Relaxed structures: Pm-3m KTaO3(100) on Imma SiB3(110)

6 cells of KTaO3(100) on 2 of SiB3(110), with [001] along [1-11]; the film is strained by +3.3% and −5.0% in the plane and +0.5% along its normal. The learned potential PET-MAD placed the film on the substrate, for up to three pairs of terminations. DFT then relaxed up to 6 Å on each side of the interface, with the rest of the substrate held and the rest of the film rigid, and the same atoms of each slab alone.

The interface (168 B, 30 K, 90 O, 56 Si and 30 Ta atoms), relaxed in r2SCAN+rVV10:
374
Lattice="3.0998 7.5344 0 -9.2995 7.5344 0 0 0 60.48" pbc="T T F"
B -6.198 9.463 7.661
B 0.001 9.463 7.661
B -6.984 8.062 7.895
B -5.364 8.089 7.889
B -0.784 8.062 7.895
B 0.835 8.089 7.889
Si 0.012 3.077 8.227
Si -3.088 10.611 8.227
B -1.625 2.044 8.493
B -7.658 9.529 8.525
B -1.458 9.529 8.525
B -4.725 9.579 8.493
B -3.079 2.974 9.034
B -6.159 7.028 9.011
B 0.041 7.028 9.011
B -6.179 10.509 9.034
Si -3.481 4.936 9.106
Si -6.581 12.47 9.106
Si -5.786 5.079 9.197
Si 0.414 5.079 9.197
B -7.592 7.958 9.507
B -4.708 8.004 9.476
B -1.392 7.958 9.507
B 1.492 8.004 9.476
Si -3.047 7.031 9.949
Si -6.146 14.565 9.949
B -2.102 2.023 10.227
B -5.202 9.558 10.227
B -7.148 9.528 10.255
B -0.948 9.528 10.255
B -6.15 8.051 10.538
B 0.049 8.051 10.538
B 0.035 4.181 11.007
B -3.065 11.715 11.007
B -0.953 2.708 11.313
B 0.981 2.669 11.339
B -4.053 10.243 11.313
B -2.119 10.204 11.339
Si -3.092 5.145 11.524
Si -6.192 12.679 11.524
B -1.384 4.279 12.026
B -4.484 11.814 12.026
B -4.777 4.216 12.082
B 1.422 4.216 12.082
Si -5.791 7.19 12.376
Si 0.409 7.19 12.376
B -0.013 1.797 12.549
B -6.178 5.193 12.53
B 0.021 5.193 12.53
B -3.113 9.331 12.549
Si -3.476 7.328 12.656
Si 2.724 7.328 12.656
B -1.419 2.771 13.019
B -4.519 10.306 13.019
B -7.912 10.252 13.055
B -1.712 10.252 13.055
Si -6.215 9.415 13.613
Si -0.016 9.415 13.613
B -0.963 4.322 13.744
B -4.062 11.857 13.744
B -5.237 4.289 13.766
B 0.963 4.289 13.766
B -0.016 2.831 14.092
B -3.116 10.366 14.092
B -3.116 6.473 14.459
B -6.215 14.008 14.459
B -4.062 4.982 14.807
B -2.137 5.015 14.785
B -7.162 12.517 14.807
B -5.237 12.55 14.785
Si -6.215 7.424 14.939
Si -0.016 7.424 14.939
B -4.519 6.533 15.532
B 1.681 6.533 15.532
B -7.912 6.587 15.496
B -1.712 6.587 15.496
Si -0.394 1.958 15.887
Si -3.494 9.492 15.887
B -3.084 4.119 16.026
B -3.116 7.5 16.001
B 3.084 7.5 16.001
B -6.184 11.654 16.026
Si -5.806 9.661 16.14
Si 0.394 9.661 16.14
B -4.488 5.032 16.531
B 1.712 5.032 16.531
B -1.681 5.086 16.495
B -4.781 12.621 16.495
Si 0.016 4.195 17.089
Si -3.084 11.73 17.089
B -4.062 6.604 17.242
B -2.137 6.637 17.22
B 2.137 6.604 17.242
B -5.237 14.171 17.22
B -3.084 5.146 17.568
B -6.184 12.68 17.568
B -6.184 8.788 17.935
B 0.016 8.788 17.935
B -7.162 7.33 18.261
B -5.237 7.297 18.283
B -0.963 7.33 18.261
B 0.963 7.297 18.283
Si 0.016 2.204 18.415
Si -3.084 9.739 18.415
B -4.781 8.848 19.008
B 1.419 8.848 19.008
B -7.587 8.902 18.972
B -1.388 8.902 18.972
Si -2.706 4.273 19.363
Si -5.806 11.807 19.363
B -6.215 6.434 19.503
B -0.016 6.434 19.503
B -6.184 9.815 19.477
B 0.016 9.815 19.477
Si -0.394 4.442 19.616
Si -3.494 11.976 19.616
B -4.812 7.347 20.007
B 1.388 7.347 20.007
B -7.619 7.401 19.971
B -1.419 7.401 19.971
Si -3.116 6.51 20.565
Si -6.215 14.044 20.565
B -5.237 8.919 20.718
B 0.963 8.919 20.718
B -7.162 8.952 20.696
B -0.963 8.952 20.696
B -6.215 7.461 21.044
B -0.016 7.461 21.044
B -0.016 3.568 21.411
B -3.116 11.103 21.411
B -8.337 9.645 21.737
B -2.137 9.645 21.737
B -0.963 2.077 21.759
B -4.062 9.612 21.759
Si -3.116 4.519 21.891
Si -6.215 12.053 21.891
B 1.388 3.682 22.448
B -1.712 11.217 22.448
B -1.419 3.628 22.484
B -4.519 11.163 22.484
Si -6.594 6.588 22.839
Si -0.394 6.588 22.839
B 0.016 1.214 22.979
B -0.016 4.595 22.953
B -3.084 8.749 22.979
B -3.116 12.13 22.953
Si -2.706 6.756 23.092
Si -5.806 14.291 23.092
B -7.881 9.716 23.447
B -1.681 9.716 23.447
B -1.388 2.127 23.483
B -4.488 9.662 23.483
Si -6.184 8.825 24.041
Si 0.016 8.825 24.041
B -0.963 3.699 24.194
B 0.963 3.732 24.172
B -4.062 11.233 24.194
B -2.137 11.267 24.172
B 0.016 2.241 24.52
B -3.084 9.776 24.52
B -3.084 5.883 24.887
B -6.184 13.418 24.887
B -4.062 4.425 25.213
B -2.137 4.392 25.235
B -5.237 11.927 25.235
B -7.162 11.96 25.213
Si -6.184 6.834 25.367
Si 0.016 6.834 25.367
B -4.488 5.997 25.924
B 1.712 5.997 25.924
B -1.683 5.943 25.982
B -4.791 13.48 25.961
Si 0.32 1.39 26.324
Si -2.708 8.912 26.341
B -6.227 11.059 26.431
B -3.114 3.52 26.463
B -3.083 6.916 26.458
B -6.204 14.457 26.451
Si -6.662 9.078 26.577
Si -0.38 9.058 26.674
B -4.517 4.484 26.905
B 1.664 4.497 26.884
B -4.811 11.961 26.942
B -1.712 4.437 26.97
Si -0.014 3.551 27.456
Si -3.098 11.107 27.484
B -4.071 6.024 27.646
B -2.129 6 27.713
B 2.129 6.031 27.693
B -5.278 13.517 27.657
B -6.235 12.032 27.938
B -3.131 4.52 28.012
B -6.298 8.166 28.366
B 0.002 8.197 28.547
B -5.319 6.705 28.639
B -7.209 6.672 28.698
B -0.963 6.684 28.829
B 0.984 6.729 28.886
Si -3.126 9.189 29.013
Si -0.095 1.717 29.174
B -4.832 8.271 29.369
B -7.741 8.201 29.463
B -1.448 8.215 29.598
B 1.389 8.273 29.683
Si -6.535 11.145 29.675
Si 0.479 3.819 29.788
Si -3.513 3.738 29.876
B -6.251 5.7 29.855
B -6.292 9.184 29.874
Si -2.729 11.272 29.945
B 0.012 5.782 30.08
B -0.042 9.243 30.105
B -4.801 6.717 30.318
B -7.72 6.609 30.393
B -1.429 6.672 30.559
B 1.447 6.687 30.649
B -5.5 8.121 30.928
Si -3.201 5.925 31.04
Si -6.146 12.964 30.956
B -7.078 8.145 31.095
B -6.254 6.75 31.227
B -0.779 8.1 31.173
B 0.864 8.383 31.48
B 0.006 6.688 31.783
K -1.334 4.045 32.064
K -4.409 10.004 32.355
O -1.628 1.607 32.528
O -5.726 12.447 32.551
O -3.332 6.441 32.655
K -6.194 14.938 32.741
O -5.319 7.611 34.349
O -2.786 8.909 34.342
O -3.719 11.45 34.302
O -0.734 3.88 34.442
Ta -3.409 7.092 34.426
O -0.216 10.109 34.356
O 0.46 1.471 34.49
Ta -1.405 2.122 34.492
O 1.882 5.108 34.536
Ta 0.201 6 34.454
O -6.236 10.185 34.455
Ta -5.494 12.276 34.459
O -7.872 6.497 34.625
O 0.971 7.654 34.633
Ta -6.975 8.479 34.646
O -4.294 5.079 34.673
O -1.637 6.407 34.721
Ta -1.894 10.912 34.672
O -1.452 2.063 36.479
K 1.163 3.396 36.468
K -2.362 4.627 36.523
K -6.039 5.871 36.521
O -3.526 7.104 36.517
K -0.902 8.301 36.518
O -7.016 8.404 36.514
K -4.478 9.615 36.504
O -1.985 10.768 36.519
O -5.51 12.111 36.502
O 0.155 5.805 36.56
K 2.709 7.09 36.553
O 0.401 1.442 38.519
Ta -1.407 2.07 38.519
O -3.216 2.698 38.519
O -0.632 3.953 38.519
O -4.249 5.209 38.519
O 1.951 5.209 38.519
Ta 0.143 5.837 38.519
O -7.865 6.465 38.519
O -1.666 6.465 38.519
Ta -3.474 7.093 38.519
O -5.282 7.721 38.519
O 0.918 7.721 38.519
Ta -7.09 8.348 38.519
O -2.699 8.976 38.519
O -6.315 10.232 38.519
Ta -1.924 10.86 38.519
O -3.732 11.488 38.519
Ta -5.54 12.116 38.519
O -1.407 2.07 40.521
K 1.176 3.325 40.521
K -2.441 4.581 40.521
K -6.057 5.837 40.521
O 0.143 5.837 40.521
O -3.474 7.093 40.521
K 2.726 7.093 40.521
O -7.09 8.348 40.521
K -0.891 8.348 40.521
K -4.507 9.604 40.521
O -1.924 10.86 40.521
O -5.54 12.116 40.521
O 0.401 1.442 42.522
Ta -1.407 2.07 42.522
O -3.216 2.698 42.522
O -0.632 3.953 42.522
O -4.249 5.209 42.522
O 1.951 5.209 42.522
Ta 0.143 5.837 42.522
O -7.865 6.465 42.522
O -1.666 6.465 42.522
Ta -3.474 7.093 42.522
O -5.282 7.721 42.522
O 0.918 7.721 42.522
Ta -7.09 8.348 42.522
O -2.699 8.976 42.522
O -6.315 10.232 42.522
Ta -1.924 10.86 42.522
O -3.732 11.488 42.522
Ta -5.54 12.116 42.522
O -1.407 2.07 44.523
K 1.176 3.325 44.523
K -2.441 4.581 44.523
K -6.057 5.837 44.523
O 0.143 5.837 44.523
O -3.474 7.093 44.523
K 2.726 7.093 44.523
O -7.09 8.348 44.523
K -0.891 8.348 44.523
K -4.507 9.604 44.523
O -1.924 10.86 44.523
O -5.54 12.116 44.523
O 0.401 1.442 46.525
Ta -1.407 2.07 46.525
O -3.216 2.698 46.525
O -0.632 3.953 46.525
O -4.249 5.209 46.525
O 1.951 5.209 46.525
Ta 0.143 5.837 46.525
O -7.865 6.465 46.525
O -1.666 6.465 46.525
Ta -3.474 7.093 46.525
O -5.282 7.721 46.525
O 0.918 7.721 46.525
Ta -7.09 8.348 46.525
O -2.699 8.976 46.525
O -6.315 10.232 46.525
Ta -1.924 10.86 46.525
O -3.732 11.488 46.525
Ta -5.54 12.116 46.525
O -1.409 2.072 48.537
O 0.14 5.827 48.492
O -3.476 7.095 48.537
O -7.093 8.339 48.492
O -1.927 10.85 48.492
O -5.542 12.118 48.537
K 1.179 3.334 48.563
K -2.434 4.59 48.562
K -6.054 5.845 48.563
K 2.732 7.102 48.562
K -0.887 8.357 48.563
K -4.501 9.614 48.562
Ta -1.386 2.106 50.386
Ta -3.452 7.129 50.386
Ta -5.519 12.152 50.386
O -4.262 5.199 50.637
O 0.905 7.711 50.637
O -6.328 10.223 50.637
O 0.328 1.36 50.707
O -0.68 3.834 50.665
O 1.951 5.068 50.723
O -1.739 6.383 50.707
O -5.282 7.58 50.723
O -2.747 8.857 50.665
O -0.115 10.091 50.723
O -3.805 11.406 50.707
O -4.814 13.88 50.665
Ta 0.182 5.915 50.822
Ta -7.051 8.426 50.822
Ta -1.884 10.938 50.822
O 0.136 5.852 52.61
O -7.097 8.364 52.61
O -1.931 10.875 52.61
K 1.154 3.349 52.807
K -6.079 5.861 52.807
K -0.912 8.372 52.807

The strained slab of Pm-3m KTaO3(100) alone (30 K, 90 O and 30 Ta atoms), relaxed in r2SCAN+rVV10:
150
Lattice="3.0998 7.5344 0 -9.2995 7.5344 0 0 0 33.6" pbc="T T F"
K -2.453 4.593 6.556
K 2.712 7.104 6.555
K -4.521 9.617 6.554
O -1.403 2.074 6.721
O -3.469 7.098 6.72
O -5.536 12.121 6.72
Ta -1.349 2.131 8.51
Ta -3.415 7.155 8.509
Ta -5.481 12.177 8.51
O 0.424 1.283 8.581
O 1.892 5.099 8.618
O -1.643 6.306 8.581
O -5.342 7.61 8.617
O -0.175 10.122 8.618
O -3.709 11.329 8.58
O -0.63 3.929 8.688
O -4.267 5.07 8.662
O -7.862 6.44 8.689
O 0.899 7.581 8.663
O -2.696 8.952 8.688
O -6.333 10.092 8.663
Ta 0.183 5.856 8.944
Ta -7.05 8.368 8.944
Ta -1.883 10.88 8.944
O -1.388 2.045 10.823
K 1.206 3.325 10.767
K -2.416 4.576 10.761
K -6.027 5.837 10.767
O 0.157 5.832 10.789
O -3.454 7.068 10.824
K 2.75 7.087 10.761
O -7.076 8.344 10.789
K -0.862 8.347 10.765
K -4.482 9.599 10.761
O -1.91 10.855 10.788
O -5.521 12.091 10.824
O 0.421 1.429 12.802
Ta -1.387 2.057 12.802
O -3.195 2.685 12.802
O -0.612 3.941 12.802
O -4.229 5.196 12.802
O 1.971 5.196 12.802
Ta 0.163 5.824 12.802
O -7.845 6.452 12.802
O -1.645 6.452 12.802
Ta -3.454 7.08 12.802
O -5.262 7.708 12.802
O 0.938 7.708 12.802
Ta -7.07 8.336 12.802
O -2.679 8.964 12.802
O -6.295 10.219 12.802
Ta -1.904 10.847 12.802
O -3.712 11.475 12.802
Ta -5.52 12.103 12.802
O -1.387 2.057 14.803
K 1.196 3.313 14.803
K -2.42 4.569 14.803
K -6.037 5.824 14.803
O 0.163 5.824 14.803
O -3.454 7.08 14.803
K 2.746 7.08 14.803
O -7.07 8.336 14.803
K -0.87 8.336 14.803
K -4.487 9.591 14.803
O -1.904 10.847 14.803
O -5.52 12.103 14.803
O 0.421 1.429 16.805
Ta -1.387 2.057 16.805
O -3.195 2.685 16.805
O -0.612 3.941 16.805
O -4.229 5.196 16.805
O 1.971 5.196 16.805
Ta 0.163 5.824 16.805
O -7.845 6.452 16.805
O -1.645 6.452 16.805
Ta -3.454 7.08 16.805
O -5.262 7.708 16.805
O 0.938 7.708 16.805
Ta -7.07 8.336 16.805
O -2.679 8.964 16.805
O -6.295 10.219 16.805
Ta -1.904 10.847 16.805
O -3.712 11.475 16.805
Ta -5.52 12.103 16.805
O -1.387 2.057 18.806
K 1.196 3.313 18.806
K -2.42 4.569 18.806
K -6.037 5.824 18.806
O 0.163 5.824 18.806
O -3.454 7.08 18.806
K 2.746 7.08 18.806
O -7.07 8.336 18.806
K -0.87 8.336 18.806
K -4.487 9.591 18.806
O -1.904 10.847 18.806
O -5.52 12.103 18.806
O 0.421 1.429 20.808
Ta -1.387 2.057 20.808
O -3.195 2.685 20.808
O -0.612 3.941 20.808
O -4.229 5.196 20.808
O 1.971 5.196 20.808
Ta 0.163 5.824 20.808
O -7.845 6.452 20.808
O -1.645 6.452 20.808
Ta -3.454 7.08 20.808
O -5.262 7.708 20.808
O 0.938 7.708 20.808
Ta -7.07 8.336 20.808
O -2.679 8.964 20.808
O -6.295 10.219 20.808
Ta -1.904 10.847 20.808
O -3.712 11.475 20.808
Ta -5.52 12.103 20.808
O -1.389 2.06 22.82
K 1.2 3.321 22.846
K -2.414 4.578 22.845
K -6.033 5.833 22.846
O 0.16 5.815 22.774
O -3.455 7.083 22.82
K 2.753 7.089 22.845
O -7.073 8.326 22.774
K -0.867 8.344 22.846
K -4.48 9.601 22.845
O -1.907 10.838 22.774
O -5.522 12.106 22.82
Ta -1.366 2.093 24.669
Ta -3.432 7.116 24.669
Ta -5.499 12.139 24.669
O -0.66 3.822 24.948
O -4.241 5.187 24.92
O 0.925 7.698 24.92
O -2.727 8.844 24.948
O -6.308 10.21 24.92
O -4.793 13.867 24.948
O 0.348 1.347 24.99
O 1.971 5.056 25.005
O -1.718 6.37 24.99
O -5.262 7.567 25.005
O -0.095 10.079 25.005
O -3.785 11.393 24.99
Ta 0.203 5.902 25.105
Ta -7.03 8.414 25.105
Ta -1.864 10.925 25.105
O 0.156 5.84 26.893
O -7.077 8.351 26.893
O -1.91 10.863 26.893
K 1.174 3.337 27.09
K -6.059 5.848 27.09
K -0.892 8.36 27.09
